Relaxed surfaces of Sc3Ge7 (Cmmm)

Miller indices refer to the conventional cell with roughly a = 3.9 Å, b = 23.9 Å, c = 4.0 Å. A slab's termination, or an adsorbate's site, needn't be the most stable one. Unless it was free, the lattice is the bulk crystal's, which may come from another functional.

A (010) slab with N added as an adsorbate (14 Ge, 1 N and 6 Sc atoms), relaxed in RPBE with the first 12 atoms held:
21
Lattice="3.9111 4.0073 0 -3.9111 4.0073 0 0 0 24.7857" pbc="T T F"
Ge -1.956 4.007 6.014
Ge 1.956 4.007 6.014
Ge 0 2.004 6.1
Ge 0 6.011 6.1
Ge -1.956 2.004 8.103
Ge 1.956 2.004 8.103
Sc 0 0 8.615
Sc 0 4.007 8.615
Ge 0 2.004 10.818
Ge -1.956 4.007 10.827
Ge 1.956 4.007 10.827
Ge 0 6.011 10.818
Sc 1.956 2.094 13.02
Sc 1.956 5.881 13.006
Ge -3.639 4.024 13.903
Ge -0.272 4.024 13.903
Ge 1.956 3.918 15.279
Sc -0.292 2.097 16.02
Sc 0.292 6.104 16.02
Ge -1.956 4.427 16.317
N -1.956 2.672 17.003

A (010) slab with N added as an adsorbate (14 Ge, 1 N and 6 Sc atoms), relaxed in RPBE with the first 12 atoms held:
21
Lattice="3.9111 4.0073 0 -3.9111 4.0073 0 0 0 24.7857" pbc="T T F"
Ge -1.956 4.007 6.014
Ge 1.956 4.007 6.014
Ge 0 2.004 6.1
Ge 0 6.011 6.1
Ge -1.956 2.004 8.103
Ge 1.956 2.004 8.103
Sc 0 0 8.615
Sc 0 4.007 8.615
Ge 0 2.004 10.818
Ge -1.956 4.007 10.827
Ge 1.956 4.007 10.827
Ge 0 6.011 10.818
Sc -1.956 2.004 13.067
Sc 1.956 2.004 13.067
Ge 0 0 13.414
Ge 0 4.007 13.483
Ge -1.96 4.007 15.489
Ge 1.96 4.007 15.489
Sc 0 1.982 15.806
Sc 0 6.033 15.806
N 0 0 16.436

A (010) slab (14 Ge and 6 Sc atoms), relaxed in RPBE with the first 12 atoms held:
20
Lattice="3.9111 4.0073 0 -3.9111 4.0073 0 0 0 24.7857" pbc="T T F"
Ge -1.956 4.007 6.014
Ge 1.956 4.007 6.014
Ge 0 2.004 6.1
Ge 0 6.011 6.1
Ge -1.956 2.004 8.103
Ge 1.956 2.004 8.103
Sc 0 0 8.615
Sc 0 4.007 8.615
Ge 0 2.004 10.818
Ge -1.956 4.007 10.827
Ge 1.956 4.007 10.827
Ge 0 6.011 10.818
Sc -1.956 2.004 13.019
Sc 1.956 2.012 13.019
Ge -3.904 4.013 13.626
Ge -0.007 4.013 13.626
Ge 1.956 4.016 15.545
Ge -1.956 4.015 15.568
Sc 0 2.012 15.731
Sc 0 6.019 15.731
